Relaxed structures from a DFT study of Se on C's site at the coherent twin boundary on (111) in C (Fd-3m)

They can include metastable forms and reference structures, such as a clean host or a free molecule. Learned potentials proposed many of the starting structures, and made any amorphous part.

A guest at one site (C431Se), relaxed in r2SCAN:
432
Lattice="7.5515 -4.3599 0 0 8.7197 0 0 0 37.0507" pbc="T T T"
Se 0.001 0.179 1.389
C 3.787 -2.168 1.519
C 2.555 0.01 1.514
C 5.036 0.023 1.523
C 3.767 2.192 1.519
C 6.278 2.174 1.507
C 0.001 4.388 1.525
C 2.518 4.382 1.523
C 4.999 4.37 1.514
C 1.276 6.533 1.507
C 6.292 -2.096 1.586
C 1.261 2.264 1.586
C 3.803 -0.706 2.034
C 5.021 1.465 2.032
C 3.751 3.654 2.034
C 0.001 5.84 2.035
C 2.533 5.825 2.032
C 5.04 -2.879 2.056
C 1.389 -0.771 2.077
C 6.283 -0.663 2.059
C 2.514 1.481 2.056
C 6.165 3.589 2.077
C 1.271 3.697 2.059
C 0.001 1.786 2.296
C 5.033 -2.865 3.602
C 1.275 -0.691 3.607
C 3.783 -0.688 3.592
C 6.291 -0.664 3.621
C 2.521 1.495 3.602
C 5.032 1.492 3.592
C 1.262 3.696 3.621
C 3.771 3.672 3.592
C 6.279 3.669 3.607
C 0.001 5.854 3.59
C 2.521 5.852 3.592
C 0.001 1.577 3.71
C 6.288 -3.576 4.134
C 2.529 -1.414 4.12
C 5.036 -1.406 4.118
C 1.266 0.784 4.134
C 3.778 0.767 4.11
C 6.29 0.779 4.118
C 5.024 2.946 4.12
C 2.517 2.954 4.117
C 1.263 5.138 4.118
C 3.775 5.127 4.11
C 0.001 7.307 4.101
C 0.001 3.001 4.198
C 6.288 -3.587 5.666
C 2.524 -1.411 5.659
C 5.035 -1.407 5.659
C 1.265 0.773 5.666
C 3.778 0.769 5.655
C 6.293 0.78 5.663
C 5.03 2.949 5.659
C 0.001 2.985 5.701
C 2.519 2.953 5.659
C 1.26 5.14 5.663
C 3.776 5.129 5.655
C 0.001 7.313 5.651
C 3.778 -2.137 6.172
C 6.292 -2.128 6.183
C 0.001 0.045 6.17
C 2.522 0.044 6.174
C 5.036 0.046 6.172
C 1.261 2.232 6.183
C 3.775 2.223 6.172
C 6.292 2.227 6.17
C 0.001 4.422 6.196
C 2.518 4.406 6.172
C 5.032 4.403 6.174
C 1.261 6.587 6.17
C 3.777 -2.14 7.71
C 6.292 -2.137 7.714
C 0.001 0.041 7.709
C 2.52 0.04 7.71
C 5.035 0.042 7.71
C 1.262 2.222 7.714
C 3.776 2.22 7.71
C 6.294 2.224 7.71
C 0.001 4.413 7.721
C 2.518 4.402 7.71
C 5.033 4.4 7.71
C 1.26 6.584 7.71
C 5.034 -2.867 8.228
C 1.261 -0.686 8.226
C 3.778 -0.688 8.226
C 6.294 -0.684 8.23
C 0.001 1.493 8.226
C 2.519 1.493 8.228
C 5.035 1.494 8.225
C 1.26 3.676 8.23
C 3.776 3.672 8.226
C 6.293 3.674 8.226
C 0.001 5.859 8.232
C 2.518 5.854 8.225
C 5.035 -2.873 9.789
C 1.26 -0.692 9.788
C 3.777 -0.693 9.788
C 6.294 -0.692 9.79
C 0.001 1.487 9.788
C 2.519 1.487 9.789
C 5.036 1.488 9.788
C 1.26 3.668 9.79
C 3.776 3.667 9.788
C 6.294 3.668 9.788
C 2.518 5.847 9.788
C 0.001 5.85 9.791
C 3.777 -2.148 10.304
C 6.294 -2.148 10.304
C 0.001 0.033 10.304
C 2.519 0.032 10.304
C 5.035 0.033 10.304
C 1.26 2.212 10.304
C 3.777 2.212 10.304
C 6.294 2.213 10.305
C 0.001 4.393 10.305
C 2.518 4.392 10.304
C 5.035 4.392 10.304
C 1.26 6.573 10.305
C 3.777 -2.153 11.84
C 6.294 -2.153 11.84
C 0.001 0.027 11.84
C 2.518 0.027 11.84
C 5.035 0.027 11.84
C 1.26 2.207 11.84
C 3.777 2.207 11.84
C 6.294 2.207 11.841
C 0.001 4.387 11.84
C 2.518 4.387 11.84
C 5.035 4.387 11.84
C 1.26 6.567 11.841
C 6.294 -3.608 12.352
C 2.518 -1.428 12.353
C 5.035 -1.428 12.352
C 1.26 0.752 12.352
C 3.777 0.752 12.352
C 6.294 0.752 12.353
C 0.001 2.932 12.352
C 2.518 2.932 12.352
C 5.035 2.932 12.353
C 1.26 5.112 12.353
C 3.777 5.112 12.352
C 0.001 7.292 12.352
C 6.294 -3.614 13.889
C 2.518 -1.434 13.89
C 5.035 -1.434 13.889
C 1.26 0.746 13.889
C 3.777 0.746 13.889
C 6.294 0.746 13.889
C 0.001 2.926 13.889
C 2.518 2.926 13.889
C 5.035 2.926 13.89
C 1.26 5.106 13.889
C 3.777 5.106 13.889
C 0.001 7.286 13.889
C 5.035 -2.889 14.402
C 1.26 -0.709 14.402
C 3.777 -0.709 14.402
C 6.294 -0.709 14.401
C 0.001 1.471 14.401
C 2.518 1.471 14.402
C 5.035 1.471 14.402
C 1.26 3.651 14.401
C 3.777 3.651 14.402
C 6.294 3.651 14.402
C 0.001 5.831 14.402
C 2.518 5.831 14.402
C 5.035 -2.894 15.939
C 1.26 -0.714 15.939
C 3.777 -0.714 15.939
C 6.294 -0.714 15.939
C 0.001 1.465 15.939
C 2.518 1.465 15.939
C 5.035 1.465 15.939
C 1.26 3.645 15.939
C 3.777 3.645 15.939
C 6.294 3.645 15.939
C 0.001 5.825 15.939
C 2.518 5.825 15.939
C 3.777 -2.169 16.451
C 6.294 -2.17 16.451
C 0.001 0.01 16.451
C 2.518 0.01 16.451
C 5.035 0.01 16.451
C 1.26 2.19 16.451
C 3.777 2.19 16.451
C 6.294 2.19 16.451
C 0.001 4.37 16.451
C 2.518 4.37 16.451
C 5.035 4.37 16.451
C 1.26 6.55 16.451
C 3.777 -2.175 17.988
C 6.294 -2.175 17.988
C 0.001 0.005 17.988
C 2.518 0.005 17.988
C 5.035 0.005 17.988
C 1.26 2.185 17.988
C 3.777 2.185 17.988
C 6.294 2.185 17.988
C 0.001 4.365 17.988
C 2.518 4.365 17.988
C 5.035 4.365 17.988
C 1.26 6.545 17.988
C 6.294 -3.63 18.5
C 2.518 -1.45 18.5
C 5.035 -1.45 18.5
C 1.26 0.73 18.5
C 3.777 0.73 18.5
C 6.294 0.73 18.5
C 0.001 2.91 18.5
C 2.518 2.91 18.5
C 5.035 2.91 18.5
C 1.26 5.09 18.5
C 3.777 5.09 18.5
C 0.001 7.269 18.5
C 5.035 -1.456 20.037
C 1.26 0.724 20.037
C 3.777 0.724 20.037
C 6.294 0.724 20.037
C 0.001 2.904 20.037
C 2.518 2.904 20.037
C 5.035 2.904 20.037
C 1.26 5.084 20.037
C 3.777 5.084 20.037
C 6.294 5.084 20.037
C 0.001 7.264 20.037
C 2.518 7.264 20.037
C 3.777 -0.731 20.549
C 6.294 -0.731 20.549
C 0.001 1.449 20.549
C 2.518 1.449 20.549
C 5.035 1.449 20.549
C 1.26 3.629 20.549
C 3.777 3.629 20.549
C 6.294 3.629 20.549
C 0.001 5.809 20.549
C 2.518 5.809 20.549
C 5.035 5.809 20.549
C 1.26 7.989 20.549
C 3.777 -0.737 22.086
C 6.294 -0.737 22.086
C 0.001 1.443 22.086
C 2.518 1.443 22.086
C 5.035 1.443 22.086
C 1.26 3.623 22.086
C 3.777 3.623 22.086
C 6.294 3.623 22.086
C 0.001 5.803 22.086
C 2.518 5.803 22.086
C 5.035 5.803 22.086
C 1.26 7.983 22.086
C 6.294 -2.192 22.598
C 2.518 -0.012 22.598
C 5.035 -0.012 22.599
C 1.26 2.168 22.598
C 3.777 2.168 22.598
C 6.294 2.168 22.599
C 0.001 4.348 22.598
C 2.518 4.348 22.599
C 5.035 4.348 22.598
C 1.26 6.528 22.599
C 3.777 6.528 22.598
C 0.001 8.708 22.599
C 6.294 -2.197 24.135
C 2.518 -0.017 24.135
C 5.035 -0.017 24.135
C 1.26 2.162 24.135
C 3.777 2.163 24.135
C 6.294 2.163 24.136
C 0.001 4.342 24.135
C 2.518 4.342 24.135
C 5.035 4.342 24.135
C 1.26 6.522 24.136
C 3.777 6.522 24.135
C 0.001 8.702 24.136
C 5.035 -1.472 24.648
C 1.26 0.708 24.648
C 3.777 0.708 24.648
C 6.294 0.707 24.648
C 0.001 2.887 24.648
C 2.518 2.887 24.648
C 5.035 2.887 24.648
C 1.26 5.067 24.648
C 3.777 5.067 24.648
C 6.294 5.067 24.648
C 0.001 7.247 24.648
C 2.518 7.247 24.648
C 5.035 -1.478 26.183
C 1.26 0.702 26.184
C 3.777 0.702 26.184
C 6.294 0.702 26.183
C 0.001 2.882 26.183
C 2.518 2.882 26.183
C 5.035 2.882 26.184
C 1.26 5.062 26.183
C 3.777 5.062 26.184
C 6.294 5.062 26.184
C 0.001 7.242 26.184
C 2.518 7.242 26.184
C 3.777 -0.753 26.699
C 6.294 -0.753 26.699
C 0.001 1.426 26.699
C 2.518 1.427 26.7
C 5.035 1.427 26.699
C 1.26 3.606 26.699
C 3.777 3.607 26.699
C 6.294 3.607 26.699
C 0.001 5.786 26.699
C 2.518 5.787 26.699
C 5.035 5.787 26.7
C 1.26 7.967 26.699
C 3.777 -0.759 28.261
C 6.294 -0.76 28.26
C 0.001 1.42 28.26
C 2.519 1.42 28.261
C 5.036 1.42 28.26
C 1.26 3.6 28.26
C 3.777 3.601 28.261
C 6.294 3.6 28.261
C 0.001 5.78 28.261
C 2.518 5.78 28.26
C 5.035 5.78 28.261
C 1.26 7.96 28.261
C 5.035 -1.488 28.777
C 1.26 0.692 28.777
C 3.778 0.692 28.777
C 6.294 0.691 28.776
C 0.001 2.87 28.775
C 2.519 2.872 28.777
C 5.035 2.872 28.776
C 1.26 5.051 28.776
C 3.776 5.052 28.777
C 6.294 5.052 28.777
C 0.001 7.232 28.776
C 2.518 7.232 28.776
C 5.035 -1.493 30.313
C 1.261 0.687 30.314
C 3.778 0.687 30.313
C 6.294 0.684 30.311
C 0.001 2.864 30.31
C 2.519 2.867 30.313
C 5.035 2.867 30.311
C 1.26 5.044 30.311
C 3.776 5.047 30.313
C 6.293 5.047 30.314
C 0.001 7.225 30.312
C 2.519 7.227 30.311
C 6.293 -2.221 30.825
C 2.521 -0.041 30.825
C 5.036 -0.042 30.827
C 1.261 2.139 30.825
C 3.779 2.14 30.825
C 6.293 2.136 30.822
C 0.001 4.312 30.821
C 2.518 4.318 30.827
C 5.033 4.319 30.825
C 1.261 6.495 30.822
C 3.775 6.5 30.825
C 0.001 8.678 30.825
C 6.292 -2.225 32.363
C 2.522 -0.045 32.362
C 5.036 -0.046 32.368
C 1.262 2.135 32.363
C 3.779 2.136 32.363
C 6.293 2.127 32.355
C 0.001 4.305 32.355
C 2.518 4.314 32.368
C 5.031 4.315 32.362
C 1.261 6.487 32.355
C 3.775 6.496 32.363
C 0.001 8.672 32.361
C 3.779 -0.772 32.882
C 6.294 -0.776 32.881
C 0.001 1.41 32.873
C 2.525 1.411 32.872
C 5.036 1.406 32.878
C 1.26 3.584 32.881
C 3.774 3.588 32.882
C 6.289 3.58 32.865
C 0.001 5.747 32.856
C 2.518 5.766 32.878
C 5.028 5.771 32.872
C 1.265 7.94 32.865
C 3.781 -0.773 34.429
C 6.294 -0.778 34.429
C 0.001 1.408 34.407
C 2.527 1.41 34.407
C 5.035 1.404 34.423
C 1.26 3.582 34.429
C 3.773 3.587 34.429
C 6.288 3.57 34.39
C 0.001 5.735 34.379
C 2.518 5.764 34.423
C 5.026 5.77 34.407
C 1.266 7.93 34.39
C 5.04 -1.502 34.947
C 1.277 0.682 34.891
C 3.779 0.683 34.94
C 6.293 0.673 34.933
C 0.001 2.858 34.947
C 2.514 2.858 34.947
C 5.031 2.858 34.932
C 1.26 5.033 34.933
C 3.775 5.043 34.94
C 6.276 5.041 34.891
C 0.001 7.158 34.859
C 2.522 7.218 34.932
C 1.265 0.662 36.401
C 6.289 5.022 36.401
C 0.001 7.153 36.366
C 5.046 -1.499 36.507
C 3.776 0.691 36.491
C 6.29 0.685 36.488
C 0.001 2.866 36.507
C 2.507 2.861 36.507
C 5.029 2.867 36.484
C 1.263 5.044 36.488
C 3.777 5.051 36.491
C 2.525 7.226 36.484
C 0.001 8.558 36.627
C 6.325 -2.23 37.035
C 2.518 -0.038 36.993
C 5.039 -0.032 37.014
C 1.229 2.13 37.035
C 3.768 2.15 37.014
C 6.287 2.138 36.982
C 0.001 4.334 37.018
C 2.515 4.328 37.014
C 5.036 4.322 36.993
C 1.267 6.498 36.982
C 3.786 6.509 37.014

A guest at one site (C431Se), relaxed in r2SCAN:
432
Lattice="7.5515 -4.3599 0 0 8.7197 0 0 0 37.0507" pbc="T T T"
Se 7.397 4.269 1.39
C 6.266 -2.154 1.515
C 2.531 -0.012 1.508
C 5.015 -0.012 1.524
C 7.536 0.002 1.52
C 1.256 2.196 1.508
C 3.751 2.165 1.526
C 2.498 4.347 1.524
C 1.268 6.502 1.515
C 3.77 6.524 1.52
C 6.221 2.136 1.587
C 4.961 4.318 1.587
C 3.773 -0.746 2.033
C 6.262 -0.716 2.035
C 2.494 1.439 2.036
C 1.241 3.639 2.033
C 2.512 5.779 2.035
C 7.525 -2.774 2.078
C 4.985 1.41 2.06
C 7.525 1.443 2.057
C 3.715 3.61 2.06
C 5.013 5.794 2.057
C 1.362 7.902 2.078
C 6.005 3.466 2.296
C 7.513 -2.913 3.608
C 3.744 -0.75 3.593
C 6.257 -0.742 3.593
C 2.482 1.432 3.591
C 4.981 1.418 3.622
C 7.517 1.43 3.603
C 1.223 3.615 3.593
C 3.72 3.603 3.622
C 2.487 5.788 3.593
C 4.998 5.794 3.603
C 1.235 7.961 3.608
C 6.186 3.57 3.711
C 4.999 -1.473 4.111
C 7.512 -1.464 4.121
C 1.224 0.705 4.102
C 3.733 0.696 4.119
C 6.252 0.703 4.118
C 2.47 2.883 4.119
C 7.505 2.871 4.135
C 1.224 5.064 4.111
C 3.735 5.061 4.118
C 6.24 5.062 4.135
C 2.489 7.236 4.121
C 4.953 2.858 4.199
C 4.997 -1.475 5.656
C 7.512 -1.471 5.66
C 1.219 0.703 5.652
C 3.73 0.698 5.663
C 6.253 0.702 5.66
C 2.471 2.88 5.663
C 4.967 2.866 5.702
C 7.514 2.878 5.667
C 1.222 5.063 5.656
C 3.736 5.063 5.66
C 6.25 5.067 5.667
C 2.483 7.239 5.66
C 6.254 -2.2 6.175
C 2.477 -0.026 6.171
C 4.994 -0.024 6.173
C 7.514 -0.021 6.173
C 3.722 2.148 6.197
C 1.217 2.157 6.171
C 6.249 2.152 6.184
C 2.477 4.336 6.173
C 4.989 4.334 6.184
C 7.513 4.336 6.171
C 1.223 6.514 6.175
C 3.74 6.516 6.173
C 6.257 -2.199 7.711
C 2.479 -0.023 7.711
C 4.998 -0.022 7.711
C 7.517 -0.02 7.71
C 1.221 2.157 7.711
C 3.73 2.153 7.722
C 6.257 2.156 7.715
C 2.481 4.338 7.711
C 4.997 4.339 7.715
C 7.517 4.339 7.71
C 1.225 6.517 7.711
C 3.742 6.518 7.71
C 7.516 -2.927 8.226
C 3.741 -0.748 8.226
C 6.259 -0.746 8.227
C 2.478 1.429 8.233
C 4.997 1.43 8.231
C 7.518 1.432 8.229
C 1.224 3.612 8.226
C 3.739 3.611 8.231
C 6.258 3.612 8.227
C 2.484 5.792 8.227
C 5 5.793 8.229
C 1.224 7.971 8.226
C 7.522 -2.925 9.789
C 3.746 -0.745 9.789
C 6.264 -0.744 9.789
C 2.485 1.434 9.792
C 5.004 1.434 9.791
C 7.523 1.435 9.79
C 1.229 3.615 9.789
C 3.745 3.615 9.791
C 6.264 3.615 9.789
C 2.488 5.795 9.789
C 5.005 5.796 9.79
C 1.229 7.974 9.789
C 6.265 -2.197 10.305
C 2.489 -0.018 10.306
C 5.006 -0.017 10.305
C 7.524 -0.017 10.305
C 1.23 2.162 10.306
C 3.747 2.162 10.306
C 6.265 2.163 10.305
C 2.489 4.343 10.305
C 5.006 4.343 10.305
C 7.523 4.343 10.305
C 1.231 6.522 10.305
C 3.748 6.523 10.305
C 6.27 -2.194 11.841
C 2.494 -0.015 11.841
C 5.011 -0.015 11.841
C 7.528 -0.015 11.841
C 1.235 2.166 11.841
C 3.752 2.165 11.841
C 6.27 2.165 11.841
C 2.494 4.345 11.841
C 5.011 4.345 11.841
C 7.528 4.345 11.841
C 1.236 6.525 11.841
C 3.753 6.525 11.841
C 5.013 -1.467 12.353
C 7.53 -1.467 12.354
C 1.237 0.713 12.353
C 3.754 0.713 12.354
C 6.271 0.713 12.353
C 2.495 2.893 12.354
C 5.013 2.893 12.353
C 7.53 2.893 12.353
C 1.237 5.073 12.353
C 3.754 5.073 12.353
C 6.271 5.073 12.353
C 2.496 7.253 12.354
C 5.018 -1.464 13.89
C 7.535 -1.464 13.891
C 1.242 0.716 13.89
C 3.759 0.716 13.89
C 6.276 0.716 13.89
C 2.5 2.896 13.89
C 5.018 2.896 13.89
C 7.535 2.896 13.89
C 1.242 5.076 13.89
C 3.759 5.076 13.89
C 6.276 5.076 13.89
C 2.5 7.255 13.891
C 7.536 -2.917 14.403
C 3.76 -0.737 14.403
C 6.278 -0.737 14.403
C 2.502 1.443 14.402
C 5.019 1.443 14.402
C 7.536 1.443 14.402
C 1.243 3.623 14.403
C 3.76 3.623 14.402
C 6.278 3.623 14.402
C 2.502 5.803 14.403
C 5.019 5.803 14.402
C 1.243 7.983 14.403
C 7.541 -2.914 15.94
C 3.765 -0.734 15.94
C 6.282 -0.734 15.94
C 2.507 1.446 15.94
C 5.024 1.446 15.94
C 7.541 1.446 15.94
C 1.248 3.626 15.94
C 3.765 3.626 15.94
C 6.282 3.626 15.94
C 2.507 5.806 15.94
C 5.024 5.806 15.94
C 1.248 7.986 15.94
C 6.284 -2.186 16.452
C 2.508 -0.006 16.452
C 5.025 -0.006 16.452
C 7.543 -0.006 16.452
C 1.25 2.174 16.452
C 3.767 2.174 16.452
C 6.284 2.174 16.452
C 2.508 4.354 16.452
C 5.025 4.354 16.452
C 7.543 4.354 16.452
C 1.25 6.533 16.452
C 3.767 6.533 16.452
C 6.289 -2.183 17.989
C 2.513 -0.003 17.989
C 5.03 -0.003 17.989
C 7.547 -0.003 17.989
C 1.255 2.176 17.989
C 3.772 2.176 17.989
C 6.289 2.176 17.989
C 2.513 4.356 17.989
C 5.03 4.356 17.989
C 7.547 4.356 17.989
C 1.255 6.536 17.989
C 3.772 6.536 17.989
C 5.032 -1.456 18.501
C 7.549 -1.456 18.501
C 1.256 0.724 18.501
C 3.773 0.724 18.501
C 6.29 0.724 18.501
C 2.515 2.904 18.501
C 5.032 2.904 18.501
C 7.549 2.904 18.501
C 1.256 5.084 18.501
C 3.773 5.084 18.501
C 6.29 5.084 18.501
C 2.515 7.264 18.501
C 6.295 -3.633 20.038
C 2.52 -1.453 20.038
C 5.037 -1.453 20.038
C 1.261 0.727 20.038
C 3.778 0.727 20.038
C 6.295 0.727 20.038
C 0.002 2.907 20.038
C 2.52 2.907 20.038
C 5.037 2.907 20.038
C 1.261 5.087 20.038
C 3.778 5.087 20.038
C 0.002 7.267 20.038
C 5.038 -2.905 20.55
C 1.262 -0.726 20.55
C 3.78 -0.726 20.55
C 6.297 -0.726 20.55
C 0.004 1.454 20.55
C 2.521 1.454 20.55
C 5.038 1.454 20.55
C 1.262 3.634 20.55
C 3.78 3.634 20.55
C 6.297 3.634 20.55
C 0.004 5.814 20.55
C 2.521 5.814 20.55
C 5.043 -2.903 22.087
C 1.267 -0.723 22.087
C 3.784 -0.723 22.087
C 6.302 -0.723 22.087
C 0.009 1.457 22.087
C 2.526 1.457 22.087
C 5.043 1.457 22.087
C 1.267 3.637 22.087
C 3.784 3.637 22.087
C 6.302 3.637 22.087
C 0.009 5.817 22.087
C 2.526 5.817 22.087
C 3.786 -2.175 22.599
C 6.303 -2.175 22.599
C 0.01 0.005 22.599
C 2.527 0.005 22.599
C 5.045 0.005 22.599
C 1.269 2.185 22.599
C 3.786 2.185 22.599
C 6.303 2.185 22.599
C 0.01 4.365 22.599
C 2.527 4.365 22.599
C 5.045 4.365 22.599
C 1.269 6.545 22.599
C 3.791 -2.172 24.136
C 6.308 -2.172 24.136
C 0.015 0.008 24.137
C 2.532 0.008 24.136
C 5.049 0.008 24.136
C 1.274 2.187 24.136
C 3.791 2.188 24.136
C 6.308 2.187 24.136
C 0.015 4.367 24.136
C 2.532 4.367 24.136
C 5.049 4.367 24.136
C 1.274 6.547 24.136
C 6.309 -3.625 24.649
C 2.534 -1.445 24.649
C 5.051 -1.445 24.649
C 1.275 0.735 24.649
C 3.792 0.735 24.649
C 6.31 0.735 24.649
C 0.017 2.915 24.649
C 2.534 2.915 24.649
C 5.051 2.915 24.649
C 1.275 5.095 24.649
C 3.792 5.095 24.649
C 0.017 7.275 24.649
C 6.314 -3.622 26.185
C 2.539 -1.442 26.185
C 5.056 -1.442 26.185
C 1.28 0.738 26.185
C 3.797 0.738 26.184
C 6.314 0.738 26.184
C 0.021 2.918 26.185
C 2.539 2.918 26.184
C 5.056 2.918 26.184
C 1.28 5.098 26.185
C 3.797 5.098 26.184
C 0.022 7.278 26.185
C 5.057 -2.894 26.701
C 1.282 -0.715 26.7
C 3.799 -0.715 26.7
C 6.316 -0.715 26.7
C 0.023 1.465 26.7
C 2.54 1.465 26.7
C 5.058 1.465 26.7
C 1.282 3.645 26.7
C 3.799 3.646 26.7
C 6.316 3.646 26.7
C 0.023 5.825 26.701
C 2.54 5.825 26.7
C 5.063 -2.891 28.262
C 1.287 -0.711 28.262
C 3.804 -0.711 28.261
C 6.321 -0.711 28.262
C 0.028 1.469 28.262
C 2.546 1.469 28.262
C 5.064 1.469 28.261
C 1.287 3.648 28.261
C 3.805 3.649 28.261
C 6.322 3.649 28.261
C 0.029 5.828 28.262
C 2.545 5.828 28.262
C 6.323 -3.617 28.778
C 2.547 -1.437 28.777
C 5.064 -1.437 28.778
C 1.289 0.743 28.777
C 3.807 0.743 28.777
C 6.323 0.742 28.778
C 0.03 2.923 28.777
C 2.548 2.924 28.777
C 5.066 2.924 28.776
C 1.289 5.102 28.778
C 3.805 5.103 28.778
C 0.03 7.282 28.778
C 6.327 -3.614 30.315
C 2.552 -1.435 30.312
C 5.068 -1.434 30.314
C 1.294 0.746 30.313
C 3.813 0.747 30.312
C 6.327 0.745 30.314
C 0.034 2.925 30.312
C 2.554 2.927 30.312
C 5.071 2.926 30.311
C 1.293 5.104 30.314
C 3.81 5.106 30.314
C 0.035 7.284 30.315
C 3.809 -2.16 30.826
C 6.327 -2.159 30.826
C 0.036 0.02 30.826
C 2.556 0.02 30.823
C 5.07 0.02 30.828
C 1.296 2.202 30.823
C 3.817 2.203 30.822
C 6.329 2.198 30.826
C 0.035 4.377 30.826
C 2.554 4.379 30.828
C 5.069 4.38 30.826
C 1.295 6.557 30.826
C 3.812 -2.157 32.364
C 6.33 -2.155 32.363
C 0.041 0.022 32.362
C 2.563 0.024 32.356
C 5.074 0.023 32.369
C 1.304 2.206 32.356
C 3.824 2.206 32.356
C 6.333 2.199 32.364
C 0.039 4.378 32.364
C 2.558 4.381 32.369
C 5.072 4.383 32.364
C 1.3 6.558 32.363
C 5.067 -2.88 32.873
C 1.307 -0.706 32.866
C 3.817 -0.704 32.879
C 6.331 -0.703 32.883
C 0.043 1.483 32.866
C 2.575 1.485 32.857
C 5.077 1.477 32.882
C 1.3 3.656 32.879
C 3.818 3.657 32.882
C 6.331 3.654 32.874
C 0.04 5.827 32.873
C 2.558 5.833 32.883
C 5.067 -2.878 34.408
C 1.316 -0.701 34.391
C 3.818 -0.703 34.424
C 6.331 -0.701 34.43
C 0.052 1.489 34.391
C 2.585 1.491 34.38
C 5.079 1.477 34.43
C 1.301 3.657 34.424
C 3.82 3.658 34.43
C 6.332 3.654 34.408
C 0.042 5.826 34.408
C 2.56 5.832 34.43
C 6.323 -3.597 34.892
C 2.561 -1.434 34.933
C 5.071 -1.431 34.941
C 1.352 0.78 34.86
C 3.822 0.752 34.934
C 6.333 0.754 34.948
C 0.04 2.933 34.933
C 2.563 2.933 34.934
C 5.076 2.93 34.948
C 1.297 5.105 34.941
C 3.82 5.106 34.948
C 0.048 7.273 34.892
C 6.346 -3.598 36.402
C 1.357 0.782 36.367
C 0.058 7.293 36.402
C 2.555 -1.44 36.484
C 5.066 -1.437 36.492
C 3.814 0.743 36.489
C 6.327 0.758 36.508
C 0.031 2.931 36.484
C 2.552 2.93 36.489
C 5.07 2.926 36.508
C 1.289 5.104 36.492
C 3.821 5.099 36.508
C 0.14 0.08 36.628
C 3.806 -2.174 37.015
C 6.326 -2.163 36.994
C 2.557 0.014 36.983
C 5.06 0.018 37.015
C 1.291 2.206 36.983
C 3.798 2.192 37.019
C 6.321 2.231 37.036
C 0.022 4.382 37.015
C 2.546 4.372 37.015
C 5.093 4.357 37.036
C 1.291 6.558 36.994
